Relaxed structures: R-3 La4Ti3O12(10-14) on I-42d CuBSe2(101)

1 cell of La4Ti3O12(10-14) on 2 of CuBSe2(101), with [1-210] along [010]; the film is strained by +1.8% and −5.0% in the plane and +1.2% along its normal. The learned potential PET-MAD placed the film on the substrate, for up to three pairs of terminations. DFT then relaxed up to 6 Å on each side of the interface, with the rest of the substrate held and the rest of the film rigid, and the same atoms of each slab alone.

The interface (16 B, 16 Cu, 20 La, 60 O, 32 Se and 15 Ti atoms), relaxed in r2SCAN+rVV10:
159
Lattice="5.2733 0 0 0 10.9908 0 0 0 51.84" pbc="T T F"
Se 3.919 0.525 6.668
Se 1.282 6.02 6.668
Se 3.727 3.812 7.366
Se 1.09 9.307 7.366
B 2.926 1.992 7.552
B 0.29 7.487 7.552
B 2.629 5.412 8.086
B 5.266 10.907 8.086
Se 1.237 1.632 8.482
Se 3.874 7.128 8.482
Cu 5.215 3.471 9.214
Cu 2.579 8.966 9.214
Se 1.568 5.069 9.84
Se 4.205 10.565 9.84
Cu 2.64 1.29 10.373
Cu 0.004 6.785 10.373
Se 3.953 3.096 11.189
Se 1.316 8.592 11.189
B 2.634 4.658 11.565
B 5.271 10.153 11.565
Se 1.075 0.86 12.133
Se 3.712 6.356 12.133
B 0 2.55 12.711
B 2.637 8.046 12.711
Se 1.318 4.124 13.076
Se 3.955 9.619 13.076
Cu 2.637 0.435 13.868
Cu 0 5.931 13.868
Se 4.198 2.125 14.446
Se 1.562 7.621 14.446
Cu 2.637 3.815 15.024
Cu 0 9.311 15.024
Se 1.318 0.127 15.816
Se 3.955 5.622 15.816
B 0 1.7 16.181
B 2.637 7.196 16.181
Se 1.075 3.39 16.759
Se 3.712 8.886 16.759
B 0 5.08 17.338
B 2.637 10.576 17.338
Se 3.955 1.159 17.703
Se 1.318 6.654 17.703
Cu 2.637 2.965 18.494
Cu 0 8.461 18.494
Se 4.19 4.66 19.052
Se 1.553 10.159 19.095
Cu 5.213 0.812 19.698
Cu 2.592 6.312 19.666
Se 1.309 2.628 20.405
Se 3.914 8.138 20.363
B 5.273 4.221 20.765
B 2.617 9.676 20.838
Se 1.037 5.91 21.41
Se 3.704 0.367 21.472
B 5.167 7.631 21.892
B 2.579 2.079 21.97
Se 3.926 3.697 22.268
Se 1.317 9.078 22.373
Cu 0.172 0.042 23.028
Cu 2.624 5.434 23.197
Cu 0.528 3.749 23.602
Se 4.195 7.269 23.662
Se 1.764 1.671 23.789
Cu 4.024 9.327 24.777
O 1.56 4.886 24.86
La 1.47 7.282 25.386
O 2.331 9.548 25.96
Ti 1.308 3.447 26.084
O 4.909 10.282 26.192
O 1.219 1.492 26.533
La 3.974 1.531 26.796
O 5.067 3.733 26.901
O 5.271 6.891 27.059
Ti 1.259 10.551 27.116
O 2.52 3.605 27.369
O 2.646 6.739 27.41
La 3.853 8.85 27.963
O 1.223 8.942 28.238
O 2.778 0.147 28.271
Ti 1.151 6.902 28.519
O 0.097 0.182 28.719
La 3.846 5.014 28.769
O 4.071 2.386 29.139
O 0.972 5.151 29.158
La 1.269 2.615 29.383
O 4.846 7.344 29.631
Ti 3.887 0.711 29.952
O 2.249 7.345 30.124
O 3.676 9.627 30.452
La 1.183 9.795 30.575
O 2.293 1.017 30.851
O 2.68 3.933 30.897
Ti 3.832 7.783 31.16
O 5.01 0.687 31.404
O 0.118 3.56 31.449
La 1.216 5.83 31.735
O 4.075 5.931 31.78
O 0.068 8.281 32.241
Ti 3.823 3.915 32.351
O 2.685 8.025 32.709
La 1.169 2.015 32.964
O 1.49 10.401 33.061
O 3.538 2.265 33.185
La 3.86 10.644 33.274
O 2.336 4.635 33.536
Ti 1.206 8.75 33.888
O 4.953 4.39 34.005
O 0.951 6.733 34.474
La 3.812 6.839 34.502
O 0.017 0.984 34.84
O 4.909 9.104 34.795
Ti 1.195 4.881 35.077
O 2.374 8.777 35.321
O 2.755 0.658 35.365
La 3.852 2.929 35.651
O 1.439 3.029 35.697
O 2.705 5.379 36.158
Ti 1.186 1.013 36.267
O 0.049 5.124 36.626
La 3.805 10.104 36.88
O 4.127 7.499 36.977
O 0.901 10.354 37.101
La 1.223 7.743 37.191
O 4.973 1.733 37.452
Ti 3.843 5.848 37.804
O 2.317 1.488 37.921
O 3.588 3.831 38.391
La 1.175 3.937 38.418
O 2.272 6.202 38.712
O 2.654 9.073 38.756
Ti 3.832 1.98 38.993
O 5.01 5.875 39.237
O 0.118 8.747 39.281
La 1.2 10.899 39.608
O 3.952 0.15 39.746
O 0.204 2.388 40.002
Ti 3.781 9.061 40.225
O 2.909 2.49 40.581
La 1.156 7.169 40.73
O 1.424 4.599 40.959
O 3.66 7.372 40.953
La 3.842 4.826 41.351
O 2.245 9.421 41.448
Ti 1.274 2.841 41.569
O 1.266 0.812 41.867
O 4.89 9.661 41.918
La 3.805 0.92 42.267
O 5.025 3.081 42.7
O 5.179 6.25 42.694
O 2.338 2.899 43.182
O 2.589 6.147 43.161
Ti 1.119 10.309 43.161
La 3.677 8.281 43.336
O 2.768 10.477 43.857
Ti 1.066 6.367 44.033
O 0.991 8.308 44.043
O 0.13 0.457 44.177
La 0.786 2.822 44.689
O 0.741 5.011 45.203

The strained slab of R-3 La4Ti3O12(10-14) alone (20 La, 60 O and 15 Ti atoms), relaxed in r2SCAN+rVV10:
95
Lattice="5.2733 0 0 0 10.9908 0 0 0 33.6" pbc="T T F"
O 1.649 4.728 6.642
La 1.628 6.941 7.178
O 2.272 9.299 7.69
O 1.463 1.463 7.79
Ti 1.354 3.382 7.833
O 4.912 10.303 8.004
La 3.992 1.48 8.551
O 5.112 3.587 8.728
O 0.052 6.864 8.69
Ti 1.286 10.445 8.705
O 2.512 3.523 9.173
O 2.662 6.68 9.183
La 3.868 8.845 9.609
O 2.769 0.115 9.964
O 1.146 8.945 9.989
Ti 1.128 6.914 10.284
O 0.153 0.335 10.418
La 3.836 4.941 10.56
O 4.011 2.393 10.938
O 0.975 5.163 10.899
La 1.247 2.589 11.138
O 4.779 7.281 11.31
Ti 3.89 0.703 11.661
O 2.201 7.373 11.863
O 3.72 9.611 12.132
La 1.19 9.83 12.269
O 2.3 0.991 12.598
O 2.664 3.943 12.64
Ti 3.828 7.79 12.883
O 5.007 0.694 13.127
O 0.115 3.566 13.171
La 1.212 5.837 13.458
O 4.072 5.937 13.503
O 0.065 8.287 13.964
Ti 3.82 3.922 14.073
O 2.682 8.032 14.432
La 1.165 2.022 14.686
O 1.487 10.408 14.783
O 3.534 2.271 14.908
La 3.857 10.651 14.997
O 2.333 4.641 15.258
Ti 1.203 8.756 15.61
O 4.95 4.396 15.727
O 0.948 6.74 16.197
La 3.809 6.846 16.224
O 4.905 9.111 16.518
O 0.014 0.991 16.562
Ti 1.192 4.888 16.799
O 2.37 8.783 17.043
O 2.752 0.664 17.087
La 3.849 2.935 17.374
O 1.435 3.036 17.419
O 2.701 5.386 17.88
Ti 1.183 1.02 17.99
O 0.045 5.13 18.348
La 3.802 10.111 18.603
O 4.124 7.506 18.7
O 0.897 10.36 18.824
La 1.22 7.749 18.913
O 4.969 1.739 19.175
Ti 3.84 5.854 19.527
O 2.313 1.495 19.643
O 3.585 3.838 20.113
La 1.172 3.944 20.141
O 2.269 6.209 20.434
O 2.65 9.08 20.479
Ti 3.828 1.986 20.715
O 5.007 5.881 20.96
O 0.115 8.754 21.004
La 1.196 10.906 21.33
O 3.949 0.157 21.468
O 0.201 2.395 21.724
Ti 3.778 9.068 21.948
O 2.906 2.497 22.303
La 1.153 7.176 22.453
O 1.421 4.606 22.681
O 3.656 7.379 22.676
La 3.838 4.833 23.073
O 2.242 9.428 23.17
Ti 1.27 2.847 23.291
O 1.263 0.818 23.59
O 4.887 9.668 23.641
La 3.802 0.927 23.989
O 5.021 3.087 24.422
O 5.176 6.257 24.417
O 2.334 2.906 24.904
O 2.586 6.154 24.884
Ti 1.115 10.315 24.883
La 3.674 8.288 25.058
O 2.765 10.484 25.58
Ti 1.063 6.374 25.756
O 0.987 8.314 25.765
O 0.127 0.464 25.9
La 0.782 2.829 26.411
O 0.738 5.018 26.925

The interface (16 B, 16 Cu, 20 La, 60 O, 32 Se and 15 Ti atoms), relaxed in r2SCAN+rVV10:
159
Lattice="5.2733 0 0 0 10.9908 0 0 0 51.84" pbc="T T F"
Se 1.959 2.655 6.518
Se 4.596 8.151 6.518
Cu 0.083 1.523 6.788
Cu 2.72 7.018 6.788
Cu 0.25 3.924 7.57
Cu 2.887 9.419 7.57
Se 3.881 0.511 8.12
Se 1.244 6.006 8.12
B 2.577 2.156 8.419
B 5.213 7.652 8.419
Se 3.709 3.82 9.048
Se 1.072 9.315 9.048
B 0.003 0.025 9.617
B 2.639 5.52 9.617
Se 1.303 1.599 9.984
Se 3.94 7.095 9.984
Cu 5.271 3.41 10.773
Cu 2.634 8.906 10.773
Se 1.562 5.089 11.348
Se 4.199 10.585 11.348
Cu 2.637 1.285 11.923
Cu 0 6.781 11.923
Se 3.955 3.092 12.715
Se 1.318 8.588 12.715
B 2.637 4.666 13.08
B 0 10.161 13.08
Se 1.075 0.86 13.658
Se 3.712 6.356 13.658
B 0 2.55 14.236
B 2.637 8.046 14.236
Se 1.318 4.124 14.601
Se 3.955 9.619 14.601
Cu 2.637 0.435 15.393
Cu 0 5.931 15.393
Se 4.198 2.125 15.971
Se 1.562 7.621 15.971
Cu 2.637 3.815 16.55
Cu 0 9.311 16.55
Se 1.318 0.127 17.341
Se 3.955 5.622 17.341
B 0 1.7 17.706
B 2.637 7.196 17.706
Se 1.075 3.39 18.285
Se 3.712 8.886 18.285
B 5.267 5.083 18.846
B 2.632 10.585 18.87
Se 1.298 6.657 19.216
Se 3.978 1.149 19.259
Cu 2.632 2.942 20.024
Cu 0.009 8.482 20.025
Se 4.167 4.672 20.55
Se 1.559 10.176 20.583
Cu 2.579 6.289 21.155
Cu 5.269 0.841 21.286
Se 3.888 8.077 21.886
Se 1.291 2.776 21.968
B 5.268 4.357 22.238
B 2.699 9.77 22.296
Se 3.696 0.344 22.947
B 0.263 7.748 22.858
Se 1.097 5.958 22.984
B 2.289 3.082 23.689
Se 1.329 9.151 23.744
Se 4.064 3.945 23.864
O 1.712 3.032 24.882
O 0.211 0.931 25.404
La 2.62 0.529 25.7
Ti 0.073 2.505 26.101
O 3.61 6.767 26.546
La 2.605 4.487 26.811
O 0.047 4.638 26.776
O 3.704 2.334 26.906
O 3.924 10.248 27.182
O 1.196 2.382 27.541
Ti 5.095 6.367 27.509
O 1.482 10.519 27.647
La 2.576 8.326 28.043
O 0.124 8.182 28.171
O 1.624 6.027 28.394
Ti 5.153 10.218 28.477
O 4.231 5.909 29.024
La 2.522 1.086 29.215
O 2.799 3.733 29.245
O 4.892 0.925 29.334
La 5.23 3.451 29.433
O 3.707 9.579 29.791
Ti 2.549 5.387 30.104
O 1.058 9.822 30.226
O 2.352 7.446 30.642
La 5.179 7.369 30.744
O 1.371 2.183 31.049
O 0.994 5.048 30.976
Ti 2.545 9.3 31.291
O 3.724 5.405 31.535
O 4.105 2.533 31.579
O 2.789 0.161 31.911
La 5.203 0.262 31.865
O 4.055 8.802 32.372
Ti 2.537 2.177 32.481
O 1.399 9.058 32.839
La 5.156 4.077 33.094
O 0.204 6.682 33.191
O 2.251 3.827 33.315
La 2.574 6.438 33.405
O 1.05 1.458 33.666
Ti 5.193 8.333 34.018
O 3.667 1.702 34.135
La 2.526 10.244 34.632
O 4.938 10.35 34.605
O 3.623 7.979 34.926
O 4.004 5.108 34.97
Ti 5.182 1.211 35.207
O 1.469 5.434 35.495
O 1.087 8.306 35.451
O 0.152 3.063 35.827
La 2.566 3.164 35.782
O 1.419 0.713 36.288
Ti 5.173 5.079 36.398
O 4.036 0.969 36.756
La 2.519 6.979 37.01
O 2.841 9.584 37.107
O 4.888 6.729 37.232
La 5.21 9.34 37.321
O 3.686 4.359 37.583
Ti 2.557 0.244 37.934
O 1.03 4.604 38.051
La 5.162 2.155 38.548
O 2.302 2.261 38.521
O 0.986 10.88 38.842
O 1.367 8.01 38.886
Ti 2.545 4.113 39.123
O 3.724 0.217 39.367
O 4.105 8.336 39.412
La 5.188 6.057 39.67
O 2.735 5.96 39.787
O 4.032 3.597 40.185
Ti 2.561 8.016 40.308
O 1.396 3.824 40.645
O 0.178 1.514 41.011
La 5.164 10.006 40.967
O 2.343 9.664 41.11
La 2.562 1.357 41.164
O 0.849 7.534 41.423
Ti 5.185 3.164 41.947
O 3.473 7.362 42.047
O 4.971 5.212 42.262
La 2.505 5.031 42.398
O 3.869 0.117 42.815
O 3.593 2.863 42.793
Ti 5.249 7.016 42.901
O 1.229 10.955 43.238
O 1.121 3.068 43.254
La 2.416 8.92 43.577
O 5.06 8.741 43.793
O 1.453 6.582 43.89
Ti 4.85 10.697 44.293
La 2.219 1.483 44.67
O 3.221 10.348 45.211
O 0.106 1.072 45.356

The strained slab of R-3 La4Ti3O12(10-14) alone (20 La, 60 O and 15 Ti atoms), relaxed in r2SCAN+rVV10:
95
Lattice="5.2733 0 0 0 10.9908 0 0 0 33.6" pbc="T T F"
O 4.97 1.361 6.659
O 1.853 3.078 6.789
La 2.825 0.948 7.31
Ti 0.212 2.732 7.71
O 3.611 6.864 8.104
O 0.009 4.699 8.206
La 2.652 4.519 8.425
O 3.849 2.481 8.758
O 3.93 10.381 8.761
Ti 5.087 6.43 9.087
O 1.211 2.336 9.185
O 1.468 10.58 9.18
La 2.571 8.401 9.624
O 0.096 8.231 9.727
O 1.576 6.072 9.958
Ti 5.165 10.278 10.045
O 4.202 5.921 10.568
La 2.524 1.096 10.826
O 2.73 3.772 10.891
O 4.899 0.932 10.979
La 5.192 3.434 11.024
O 3.693 9.606 11.369
Ti 2.514 5.417 11.7
O 1.055 9.836 11.794
O 2.336 7.476 12.219
La 5.155 7.39 12.325
O 1.348 2.21 12.65
O 0.957 5.096 12.567
Ti 2.526 9.325 12.876
O 3.705 5.429 13.12
O 4.087 2.557 13.164
O 2.77 0.186 13.496
La 5.184 0.286 13.45
O 4.036 8.827 13.957
Ti 2.518 2.202 14.066
O 1.38 9.082 14.425
La 5.137 4.102 14.679
O 0.185 6.707 14.776
O 2.232 3.852 14.9
La 2.555 6.463 14.99
O 1.031 1.482 15.251
Ti 5.175 8.358 15.603
O 3.648 1.727 15.72
La 2.507 10.269 16.217
O 4.92 10.375 16.19
O 3.604 8.003 16.511
O 3.985 5.133 16.555
Ti 5.163 1.236 16.792
O 1.069 8.331 17.036
O 1.45 5.459 17.08
O 0.134 3.088 17.412
La 2.547 3.188 17.367
O 1.4 0.738 17.873
Ti 5.155 5.104 17.983
O 4.017 0.993 18.341
La 2.5 7.004 18.596
O 2.822 9.608 18.692
O 4.869 6.754 18.817
La 5.191 9.365 18.906
O 3.667 4.384 19.168
Ti 2.538 0.269 19.52
O 1.011 4.629 19.636
La 5.143 2.18 20.134
O 2.283 2.286 20.106
O 0.967 10.905 20.427
O 1.349 8.035 20.471
Ti 2.526 4.137 20.708
O 3.705 0.242 20.953
O 4.087 8.361 20.997
La 5.169 6.081 21.255
O 2.716 5.985 21.372
O 4.013 3.622 21.77
Ti 2.542 8.04 21.893
O 1.377 3.849 22.23
O 0.159 1.539 22.596
La 5.145 10.031 22.552
La 2.543 1.382 22.749
O 2.325 9.689 22.695
O 0.83 7.559 23.009
Ti 5.166 3.188 23.532
O 3.454 7.386 23.633
O 4.952 5.237 23.847
La 2.486 5.056 23.983
O 3.85 0.142 24.4
O 3.574 2.888 24.378
Ti 5.23 7.041 24.486
O 1.103 3.092 24.839
O 1.21 10.98 24.823
La 2.397 8.945 25.162
O 5.041 8.766 25.378
O 1.435 6.606 25.475
Ti 4.831 10.722 25.878
La 2.2 1.508 26.255
O 3.202 10.373 26.796
O 0.087 1.097 26.941

The interface (16 B, 16 Cu, 20 La, 60 O, 32 Se and 15 Ti atoms), relaxed in r2SCAN+rVV10:
159
Lattice="5.2733 0 0 0 10.9908 0 0 0 51.84" pbc="T T F"
Se 1.959 2.655 6.511
Se 4.596 8.151 6.511
Cu 0.083 1.523 6.78
Cu 2.72 7.018 6.78
Cu 0.25 3.924 7.562
Cu 2.887 9.419 7.562
Se 3.881 0.511 8.112
Se 1.244 6.006 8.112
B 2.577 2.156 8.411
B 5.213 7.652 8.411
Se 3.709 3.82 9.04
Se 1.072 9.315 9.04
B 0.003 0.025 9.609
B 2.639 5.52 9.609
Se 1.303 1.599 9.976
Se 3.94 7.095 9.976
Cu 5.271 3.41 10.765
Cu 2.634 8.906 10.765
Se 1.562 5.089 11.341
Se 4.199 10.585 11.341
Cu 2.637 1.285 11.915
Cu 0 6.781 11.915
Se 3.955 3.092 12.707
Se 1.318 8.588 12.707
B 2.637 4.666 13.072
B 0 10.161 13.072
Se 1.075 0.86 13.65
Se 3.712 6.356 13.65
B 0 2.55 14.229
B 2.637 8.046 14.229
Se 1.318 4.124 14.594
Se 3.955 9.619 14.594
Cu 2.637 0.435 15.385
Cu 0 5.931 15.385
Se 4.198 2.125 15.963
Se 1.562 7.621 15.963
Cu 2.637 3.815 16.542
Cu 0 9.311 16.542
Se 1.318 0.127 17.334
Se 3.955 5.622 17.334
B 0 1.7 17.699
B 2.637 7.196 17.699
Se 1.075 3.39 18.277
Se 3.712 8.886 18.277
B 2.632 10.569 18.833
B 5.263 5.095 18.861
Se 3.925 1.174 19.193
Se 1.334 6.63 19.249
Cu 0.003 8.423 19.99
Cu 2.623 2.968 20.122
Se 1.554 10.113 20.528
Se 4.179 4.733 20.594
Cu 0.001 0.762 21.064
Cu 2.531 6.358 21.324
Se 1.135 2.626 21.906
Se 3.975 8.154 21.919
B 2.641 9.725 22.236
B 5.228 4.359 22.348
B 2.873 2.286 22.664
Se 3.691 0.451 22.788
Se 1.06 5.887 23.154
B 5.204 7.672 23.584
Se 3.884 3.619 23.695
Se 1.463 9.224 23.829
O 4.561 7.632 24.798
La 4.313 10.196 25.59
O 3.738 1.386 26.233
Ti 4.741 6.356 26.258
O 4.692 4.5 26.446
O 1.116 2.338 26.509
La 2.048 4.495 26.949
O 0.914 6.656 27.179
O 0.643 9.949 27.162
Ti 4.768 2.497 27.269
O 3.499 6.656 27.453
O 3.325 9.732 27.659
La 2.152 0.877 28.11
O 3.229 3.165 28.438
O 4.874 0.998 28.504
Ti 4.887 9.93 28.713
O 0.582 3.376 28.913
La 2.198 7.999 29.023
O 2.045 5.442 29.34
O 5.042 8.171 29.334
La 4.775 5.636 29.573
O 1.22 10.3 29.794
Ti 2.142 3.755 30.114
O 3.805 10.388 30.329
O 2.312 1.662 30.602
La 4.84 1.87 30.761
O 3.729 4.05 31.05
O 3.363 6.975 31.094
Ti 2.202 10.824 31.343
O 1.024 3.728 31.587
O 0.642 6.6 31.631
La 4.818 8.871 31.917
O 1.959 8.971 31.963
O 0.693 0.331 32.424
Ti 2.211 6.955 32.533
O 3.349 0.075 32.891
La 4.865 5.056 33.146
O 4.543 2.451 33.243
O 2.497 5.305 33.367
La 2.174 2.694 33.457
O 3.698 7.675 33.718
Ti 4.828 0.799 34.07
O 1.081 7.43 34.187
O 5.083 9.774 34.657
La 2.222 9.879 34.684
O 1.125 1.154 34.978
O 0.744 4.025 35.022
Ti 4.839 7.922 35.259
O 3.66 0.826 35.503
O 3.279 3.698 35.547
La 2.182 5.969 35.834
O 4.595 6.07 35.879
O 3.329 8.42 36.34
Ti 4.848 4.054 36.45
O 0.712 8.164 36.808
La 2.229 2.154 37.062
O 1.907 10.54 37.159
O 5.133 2.403 37.284
La 4.811 10.783 37.373
O 1.062 4.773 37.635
Ti 2.191 8.888 37.986
O 3.717 4.528 38.103
O 2.446 6.872 38.573
La 4.859 6.978 38.6
O 3.38 1.123 38.938
O 3.762 9.243 38.894
Ti 2.202 5.02 39.175
O 1.024 8.915 39.419
O 0.642 0.797 39.464
La 4.834 2.949 39.79
O 2.082 3.191 39.928
O 0.556 5.428 40.184
Ti 2.253 1.111 40.408
O 3.125 5.531 40.763
La 4.878 10.21 40.913
O 4.61 7.64 41.141
O 2.374 10.413 41.135
La 2.192 7.867 41.533
O 3.788 1.471 41.63
Ti 4.76 5.881 41.751
O 4.767 3.852 42.05
O 1.144 1.711 42.1
La 2.229 3.961 42.449
O 1.009 6.121 42.882
O 0.855 9.291 42.876
Ti 4.915 2.358 43.343
O 3.445 9.188 43.344
O 3.696 5.94 43.364
La 2.357 0.331 43.518
O 3.266 2.527 44.04
O 5.043 0.358 44.225
Ti 4.968 9.408 44.215
O 0.63 3.498 44.359
La 5.248 5.863 44.871
O 0.02 8.052 45.385
